Relaxed structures: I4/mcm Hf2Si(101) on P6/mmm LaZn5(10-10)

4 cells of Hf2Si(101) on 5 of LaZn5(10-10), with [1-1-1] along [1-210]; the film is strained by +2.7% and +1.2% in the plane and −0.7% along its normal. The learned potential PET-MAD placed the film on the substrate, for up to three pairs of terminations. DFT then relaxed up to 6 Å on each side of the interface, with the rest of the substrate held and the rest of the film rigid, and the same atoms of each slab alone.

The interface (48 Hf, 15 La, 24 Si and 75 Zn atoms), relaxed in r2SCAN+rVV10:
162
Lattice="0 5.4098 0 -20.9146 0 0 0 0 38.4" pbc="T T F"
La -16.734 2.705 7.065
La -12.551 2.705 7.065
La -8.368 2.705 7.065
La -4.185 2.705 7.065
La -0.002 2.705 7.065
Zn -18.827 0.001 7.154
Zn -14.644 0.001 7.154
Zn -10.461 0.001 7.154
Zn -6.278 0.001 7.154
Zn -2.095 0.001 7.154
Zn -16.735 0.002 8.603
Zn -12.553 0.002 8.603
Zn -8.37 0.002 8.603
Zn -4.187 0.002 8.603
Zn -0.004 0.002 8.603
Zn -18.827 1.387 9.376
Zn -14.644 1.387 9.376
Zn -10.461 1.387 9.376
Zn -6.278 1.387 9.376
Zn -2.095 1.387 9.376
Zn -18.826 4.02 9.373
Zn -14.643 4.02 9.373
Zn -10.46 4.02 9.373
Zn -6.278 4.02 9.373
Zn -2.095 4.02 9.373
Zn -16.735 2.704 10.162
Zn -12.552 2.704 10.162
Zn -8.369 2.704 10.162
Zn -4.186 2.704 10.162
Zn -0.003 2.704 10.162
La -16.73 0 11.692
La -12.547 0 11.692
La -8.364 0 11.692
La -4.181 0 11.692
La 0.001 0 11.692
Zn -18.826 2.702 11.699
Zn -14.643 2.702 11.699
Zn -10.46 2.702 11.699
Zn -6.277 2.702 11.699
Zn -2.094 2.702 11.699
Zn -16.732 2.705 13.218
Zn -12.549 2.705 13.218
Zn -8.366 2.705 13.218
Zn -4.183 2.705 13.218
Zn 0 2.705 13.218
Zn -18.823 1.353 13.999
Zn -14.64 1.353 13.999
Zn -10.457 1.353 13.999
Zn -6.274 1.353 13.999
Zn -2.091 1.353 13.999
Zn -18.823 4.057 13.999
Zn -14.64 4.057 13.999
Zn -10.457 4.057 13.999
Zn -6.274 4.057 13.999
Zn -2.091 4.057 13.999
Zn -12.558 0.023 14.742
Zn -8.392 0.048 14.749
Zn -16.729 0.002 14.783
Zn -4.149 5.362 14.821
Zn -0.011 5.372 14.781
La -8.366 2.776 16.232
Zn -10.497 0.109 16.277
Zn -6.319 0.185 16.275
La -4.138 2.636 16.312
La -12.578 2.706 16.347
Zn -18.808 5.301 16.341
Zn -14.658 0.156 16.35
La -20.882 2.639 16.397
La -16.723 2.707 16.48
Zn -1.977 5.238 16.451
Zn -8.432 0.151 18.086
Zn -10.544 4.028 18.229
Zn -14.574 4.063 18.24
Zn -6.141 4.133 18.235
Zn -3.827 5.401 18.182
Zn -12.537 0.093 18.257
Zn -0.107 0.112 18.437
Zn -18.848 1.213 18.429
Zn -10.552 1.508 18.648
Zn -6.317 1.561 18.649
Zn -18.99 3.922 18.585
Zn -14.569 1.498 18.84
Zn -1.74 3.711 18.806
Zn -16.747 5.253 18.84
Zn -8.495 3.018 19.222
Zn -4.125 3.056 19.261
Zn -2.071 1.18 19.846
Zn -12.468 3.561 19.943
Zn -17.558 2.413 20.05
Zn -7.183 5.028 20.309
Hf -20.426 2.307 20.601
Hf -15.146 3.647 20.815
Hf -9.916 4.925 20.832
Hf -4.66 0.761 20.851
Si -0.226 4.975 21.042
Si -15.846 0.898 21.103
Si -10.558 2.184 21.135
Si -5.395 3.476 21.283
Hf -13.039 0.841 21.385
Hf -18.332 4.946 21.361
Hf -7.77 2.079 21.643
Hf -2.591 3.549 21.574
Hf -12.427 3.634 22.746
Hf -2.006 0.921 22.763
Hf -17.663 2.327 22.773
Hf -7.198 4.907 22.935
Si -20.098 0.88 23.033
Si -14.839 2.19 23.11
Si -9.629 3.51 23.159
Si -4.394 4.84 23.201
Hf -20.87 3.551 23.431
Hf -10.406 0.795 23.525
Hf -15.634 4.899 23.505
Hf -5.171 2.118 23.594
Hf -18.316 4.864 24.727
Hf -13.077 0.785 24.759
Hf -7.859 2.115 24.808
Hf -2.587 3.476 24.792
Si -19.085 2.149 25.129
Si -13.85 3.483 25.139
Si -3.366 0.762 25.184
Si -8.643 4.819 25.204
Hf -0.565 0.709 25.517
Hf -16.277 2.055 25.515
Hf -11.058 3.397 25.54
Hf -5.803 4.755 25.597
Hf -10.428 0.813 26.777
Hf -5.199 2.165 26.777
Hf -20.885 3.518 26.777
Hf -15.656 4.87 26.777
Si -7.627 0.733 27.181
Si -2.398 2.085 27.181
Si -18.084 3.438 27.181
Si -12.855 4.79 27.181
Hf -18.853 0.726 27.554
Hf -13.625 2.079 27.554
Hf -8.396 3.431 27.554
Hf -3.167 4.784 27.554
Hf -0.597 0.707 28.82
Hf -16.283 2.059 28.82
Hf -11.055 3.412 28.82
Hf -5.826 4.764 28.82
Si -11.84 0.687 29.169
Si -6.611 2.039 29.169
Si -1.382 3.392 29.169
Si -17.068 4.744 29.169
Hf -9.036 0.59 29.608
Hf -3.807 1.942 29.608
Hf -19.493 3.295 29.608
Hf -14.264 4.647 29.608
Hf -18.92 0.643 30.731
Hf -13.692 1.995 30.731
Hf -8.463 3.348 30.731
Hf -3.234 4.7 30.731
Si -16.129 0.652 31.275
Si -10.9 2.004 31.275
Si -5.672 3.357 31.275
Si -0.443 4.709 31.275
Hf -6.335 0.616 31.433
Hf -1.106 1.968 31.433
Hf -16.792 3.321 31.433
Hf -11.563 4.673 31.433

The strained slab of I4/mcm Hf2Si(101) alone (48 Hf and 24 Si atoms), relaxed in r2SCAN+rVV10:
72
Lattice="0 5.4098 0 -20.9146 0 0 0 0 24" pbc="T T F"
Hf -4.559 0.881 6.73
Hf -20.246 2.233 6.73
Hf -15.017 3.585 6.73
Hf -9.789 4.938 6.73
Si -15.814 0.866 6.899
Si -10.585 2.219 6.899
Si -5.356 3.572 6.899
Si -0.128 4.924 6.899
Hf -13.027 0.838 7.43
Hf -7.798 2.191 7.43
Hf -2.57 3.543 7.43
Hf -18.256 4.896 7.43
Hf -1.978 0.903 8.548
Hf -17.664 2.256 8.548
Hf -12.436 3.609 8.548
Hf -7.207 4.961 8.548
Si -20.082 0.787 8.988
Si -14.853 2.14 8.988
Si -9.625 3.493 8.988
Si -4.396 4.845 8.988
Hf -10.405 0.775 9.335
Hf -5.176 2.128 9.335
Hf -20.862 3.48 9.335
Hf -15.634 4.832 9.335
Hf -13.064 0.769 10.617
Hf -7.835 2.121 10.617
Hf -2.606 3.474 10.617
Hf -18.292 4.826 10.617
Si -3.378 0.753 10.982
Si -19.064 2.106 10.982
Si -13.835 3.458 10.982
Si -8.606 4.81 10.982
Hf -0.574 0.691 11.374
Hf -16.26 2.043 11.374
Hf -11.031 3.396 11.374
Hf -5.802 4.748 11.374
Hf -10.419 0.797 12.605
Hf -5.19 2.149 12.605
Hf -20.876 3.502 12.605
Hf -15.648 4.854 12.605
Si -7.618 0.717 13.008
Si -2.389 2.069 13.008
Si -18.075 3.422 13.008
Si -12.847 4.774 13.008
Hf -18.845 0.711 13.382
Hf -13.616 2.063 13.382
Hf -8.387 3.415 13.382
Hf -3.159 4.768 13.382
Hf -0.589 0.691 14.648
Hf -16.275 2.044 14.648
Hf -11.046 3.396 14.648
Hf -5.817 4.749 14.648
Si -11.831 0.671 14.997
Si -6.602 2.024 14.997
Si -1.374 3.376 14.997
Si -17.06 4.729 14.997
Hf -9.027 0.574 15.436
Hf -3.798 1.927 15.436
Hf -19.484 3.279 15.436
Hf -14.256 4.631 15.436
Hf -18.912 0.627 16.559
Hf -13.683 1.98 16.559
Hf -8.454 3.332 16.559
Hf -3.226 4.684 16.559
Si -16.121 0.636 17.103
Si -10.892 1.988 17.103
Si -5.663 3.341 17.103
Si -0.435 4.694 17.103
Hf -6.326 0.6 17.26
Hf -1.097 1.953 17.26
Hf -16.783 3.305 17.26
Hf -11.555 4.657 17.26

The interface (48 Hf, 15 La, 24 Si and 75 Zn atoms), relaxed in r2SCAN+rVV10:
162
Lattice="0 5.4098 0 -20.9146 0 0 0 0 38.4" pbc="T T F"
Zn -18.828 1.277 6.882
Zn -14.645 1.277 6.882
Zn -10.462 1.277 6.882
Zn -6.279 1.277 6.882
Zn -2.096 1.277 6.882
Zn -18.829 4.127 6.886
Zn -14.646 4.127 6.886
Zn -10.463 4.127 6.886
Zn -6.28 4.127 6.886
Zn -2.097 4.127 6.886
Zn -16.738 2.7 7.236
Zn -12.555 2.7 7.236
Zn -8.372 2.7 7.236
Zn -4.189 2.7 7.236
Zn -0.006 2.7 7.236
La -16.731 5.407 8.896
La -12.548 5.407 8.896
La -8.365 5.407 8.896
La -4.182 5.407 8.896
La 0.001 5.407 8.896
Zn -18.826 2.702 9.057
Zn -14.643 2.702 9.057
Zn -10.46 2.702 9.057
Zn -6.277 2.702 9.057
Zn -2.094 2.702 9.057
Zn -16.734 2.702 10.523
Zn -12.551 2.702 10.523
Zn -8.368 2.702 10.523
Zn -4.185 2.702 10.523
Zn -0.002 2.702 10.523
Zn -18.825 1.341 11.297
Zn -14.642 1.341 11.297
Zn -10.459 1.341 11.297
Zn -6.276 1.341 11.297
Zn -2.093 1.341 11.297
Zn -18.824 4.071 11.29
Zn -14.641 4.071 11.29
Zn -10.458 4.071 11.29
Zn -6.275 4.071 11.29
Zn -2.092 4.071 11.29
Zn -16.732 0 12.037
Zn -12.549 0 12.037
Zn -8.366 0 12.037
Zn -4.183 0 12.037
Zn 0 0 12.037
Zn -18.823 0 13.599
Zn -14.64 0 13.599
Zn -10.457 0 13.599
Zn -6.274 0 13.599
Zn -2.091 0 13.599
La -16.732 2.705 13.599
La -12.549 2.705 13.599
La -8.366 2.705 13.599
La -4.183 2.705 13.599
La 0 2.705 13.599
Zn -4.199 0.017 15.204
Zn -0.03 0.038 15.239
Zn -16.719 5.408 15.183
Zn -12.557 5.396 15.176
Zn -8.329 5.356 15.247
Zn -14.76 1.407 15.835
Zn -10.45 3.858 15.804
Zn -10.406 1.181 15.914
Zn -18.862 4.273 15.91
Zn -6.276 1.289 15.965
Zn -2.064 1.372 16.03
Zn -18.831 1.552 15.951
Zn -6.273 4 16.046
Zn -14.516 4.056 16.011
Zn -2.126 4.113 15.957
Zn -16.706 3.182 16.608
Zn -12.618 2.14 16.674
Zn -4.194 2.621 16.714
Zn -8.422 2.597 16.767
Zn -20.867 2.936 16.811
Zn -2.114 2.821 18.244
La -16.797 0.753 18.349
Zn -6.221 2.527 18.313
Zn -18.526 3.501 18.29
La -12.253 4.606 18.289
Zn -10.751 1.865 18.363
La -4.151 5.277 18.385
La -0.052 0.291 18.474
La -8.211 5.295 18.489
Zn -15.443 3.465 18.802
Zn -13.611 1.836 19.127
Zn -8.784 2.596 19.525
Zn -4.011 2.484 20.084
Zn -19.787 3.227 20.307
Zn -14.476 5.129 20.347
Hf -1.503 3.412 20.933
Hf -11.607 0.928 20.951
Hf -6.578 2.14 21.043
Hf -17.229 4.598 20.974
Si -2.167 0.643 21.119
Si -17.872 1.889 21.217
Si -12.622 3.552 21.27
Si -7.386 4.8 21.357
Hf -15.068 2.166 21.608
Hf -20.287 0.604 21.752
Hf -9.864 3.53 21.774
Hf -4.612 4.741 21.781
Hf -9.208 0.864 22.908
Hf -3.987 2.105 22.917
Hf -19.667 3.405 23.009
Hf -14.461 4.905 23.029
Si -6.423 0.699 23.339
Si -1.199 2.024 23.29
Si -16.866 3.378 23.337
Si -11.667 4.851 23.325
Hf -17.682 0.65 23.697
Hf -12.438 2.123 23.662
Hf -7.195 3.403 23.717
Hf -1.981 4.729 23.666
Hf -20.339 0.636 24.948
Hf -15.089 2.017 24.949
Hf -9.876 3.404 24.969
Hf -4.628 4.719 24.963
Si -10.646 0.685 25.321
Si -5.405 2.003 25.341
Si -0.208 3.336 25.331
Si -15.891 4.704 25.347
Hf -7.841 0.592 25.727
Hf -2.613 1.922 25.713
Hf -18.304 3.271 25.73
Hf -13.07 4.65 25.726
Hf -17.688 0.691 26.954
Hf -12.46 2.044 26.954
Hf -7.231 3.396 26.954
Hf -2.002 4.749 26.954
Si -14.887 0.611 27.358
Si -9.658 1.964 27.358
Si -4.43 3.316 27.358
Si -20.116 4.669 27.358
Hf -5.199 0.605 27.731
Hf -20.885 1.957 27.731
Hf -15.656 3.31 27.731
Hf -10.428 4.662 27.731
Hf -7.858 0.586 28.997
Hf -2.629 1.938 28.997
Hf -18.315 3.291 28.997
Hf -13.086 4.643 28.997
Si -19.1 0.566 29.346
Si -13.871 1.918 29.346
Si -8.643 3.271 29.346
Si -3.414 4.623 29.346
Hf -16.296 0.469 29.785
Hf -11.068 1.821 29.785
Hf -5.839 3.174 29.785
Hf -0.61 4.526 29.785
Hf -5.266 0.522 30.909
Hf -0.038 1.874 30.909
Hf -15.724 3.227 30.909
Hf -10.495 4.579 30.909
Si -2.475 0.531 31.452
Si -18.161 1.883 31.452
Si -12.932 3.236 31.452
Si -7.704 4.588 31.452
Hf -13.595 0.495 31.61
Hf -8.367 1.847 31.61
Hf -3.138 3.2 31.61
Hf -18.824 4.552 31.61

The interface (48 Hf, 15 La, 24 Si and 75 Zn atoms), relaxed in r2SCAN+rVV10:
162
Lattice="0 5.4098 0 -20.9146 0 0 0 0 38.4" pbc="T T F"
Zn -16.741 5.402 6.781
Zn -12.558 5.402 6.781
Zn -8.375 5.402 6.781
Zn -4.192 5.402 6.781
Zn -0.009 5.402 6.781
Zn -18.83 1.282 7.549
Zn -14.647 1.282 7.549
Zn -10.464 1.282 7.549
Zn -6.282 1.282 7.549
Zn -2.099 1.282 7.549
Zn -18.829 4.118 7.554
Zn -14.646 4.118 7.554
Zn -10.463 4.118 7.554
Zn -6.28 4.118 7.554
Zn -2.097 4.118 7.554
Zn -16.738 2.699 7.884
Zn -12.555 2.699 7.884
Zn -8.372 2.699 7.884
Zn -4.189 2.699 7.884
Zn -0.006 2.699 7.884
Zn -18.824 2.702 9.726
Zn -14.641 2.702 9.726
Zn -10.458 2.702 9.726
Zn -6.276 2.702 9.726
Zn -2.093 2.702 9.726
La -16.73 5.408 9.763
La -12.547 5.408 9.763
La -8.364 5.408 9.763
La -4.181 5.408 9.763
La 0.002 5.408 9.763
Zn -16.732 2.702 11.296
Zn -12.549 2.702 11.296
Zn -8.366 2.702 11.296
Zn -4.183 2.702 11.296
Zn -0.001 2.702 11.296
Zn -18.823 1.353 12.037
Zn -14.64 1.353 12.037
Zn -10.457 1.353 12.037
Zn -6.274 1.353 12.037
Zn -2.091 1.353 12.037
Zn -18.823 4.057 12.037
Zn -14.64 4.057 12.037
Zn -10.457 4.057 12.037
Zn -6.274 4.057 12.037
Zn -2.091 4.057 12.037
Zn -16.732 0 12.818
Zn -12.549 0 12.818
Zn -8.366 0 12.818
Zn -4.183 0 12.818
Zn 0 0 12.818
Zn -14.645 0.022 14.316
Zn -18.864 0.022 14.382
La -16.742 2.746 14.397
La -12.524 2.683 14.397
La -8.349 2.7 14.377
La -4.194 2.708 14.434
La -0.016 2.696 14.39
Zn -10.412 5.389 14.364
Zn -6.255 5.38 14.407
Zn -2.105 5.381 14.429
Zn -16.726 0.06 15.839
Zn -12.534 5.371 15.786
Zn -8.323 5.401 15.973
Zn -0.027 5.391 16.028
Zn -4.197 5.406 16.065
Zn -10.458 1.339 16.64
Zn -14.599 1.388 16.612
Zn -14.656 4.048 16.554
Zn -18.832 1.436 16.657
Zn -10.431 3.996 16.68
Zn -18.77 4.143 16.671
Zn -6.287 1.292 16.818
Zn -2.047 1.371 16.787
Zn -6.307 3.987 16.823
Zn -2.133 4.056 16.784
Zn -8.364 2.528 17.517
Zn -20.905 2.927 17.508
Zn -16.641 2.612 17.579
Zn -4.212 2.607 17.597
Zn -12.654 2.847 17.55
La -12.529 0.162 18.772
Zn -18.841 2.941 18.935
La -16.538 5.305 18.852
Zn -10.479 2.538 19.078
Zn -1.99 2.751 19.088
La -8.654 5.158 19.058
La -20.484 0.304 19.242
Zn -6.33 2.599 19.249
La -4.16 5.256 19.215
Zn -14.685 2.587 20.198
Hf -17.356 2.355 21.095
Hf -12.121 3.674 21.1
Hf -1.741 1.051 21.245
Hf -6.752 5.196 21.18
Si -7.754 2.45 21.3
Si -2.424 3.753 21.385
Si -18.138 5.027 21.398
Si -12.981 1.023 21.503
Hf -10.178 1.077 21.773
Hf -4.868 2.371 21.762
Hf -20.556 3.534 21.809
Hf -15.327 5 21.862
Hf -19.973 0.98 23.015
Hf -9.517 3.823 22.961
Hf -4.249 5.15 22.991
Hf -14.762 2.403 23.101
Si -17.181 0.928 23.428
Si -11.941 2.331 23.443
Si -6.682 3.684 23.407
Si -1.442 4.973 23.448
Hf -7.474 0.995 23.758
Hf -2.24 2.304 23.808
Hf -17.943 3.628 23.795
Hf -12.722 5.01 23.815
Hf -10.131 0.929 25.036
Hf -4.91 2.288 25.055
Hf -20.592 3.603 25.058
Hf -15.384 4.963 25.069
Si -0.456 0.89 25.433
Si -16.157 2.249 25.45
Si -10.902 3.62 25.42
Si -5.686 4.98 25.409
Hf -18.576 0.827 25.823
Hf -13.338 2.195 25.829
Hf -8.108 3.55 25.789
Hf -2.888 4.889 25.816
Hf -7.498 0.945 27.048
Hf -2.269 2.297 27.048
Hf -17.955 3.65 27.048
Hf -12.726 5.002 27.048
Si -4.697 0.865 27.452
Si -20.383 2.217 27.452
Si -15.154 3.57 27.452
Si -9.925 4.922 27.452
Hf -15.923 0.859 27.825
Hf -10.695 2.211 27.825
Hf -5.466 3.563 27.825
Hf -0.237 4.916 27.825
Hf -18.582 0.839 29.091
Hf -13.354 2.192 29.091
Hf -8.125 3.544 29.091
Hf -2.896 4.897 29.091
Si -8.91 0.819 29.44
Si -3.681 2.172 29.44
Si -19.367 3.524 29.44
Si -14.138 4.877 29.44
Hf -6.106 0.722 29.879
Hf -0.877 2.075 29.879
Hf -16.563 3.427 29.879
Hf -11.334 4.779 29.879
Hf -15.991 0.775 31.002
Hf -10.762 2.128 31.002
Hf -5.533 3.48 31.002
Hf -0.305 4.833 31.002
Si -13.199 0.784 31.546
Si -7.971 2.137 31.546
Si -2.742 3.489 31.546
Si -18.428 4.841 31.546
Hf -3.405 0.748 31.703
Hf -19.091 2.101 31.703
Hf -13.862 3.453 31.703
Hf -8.633 4.806 31.703
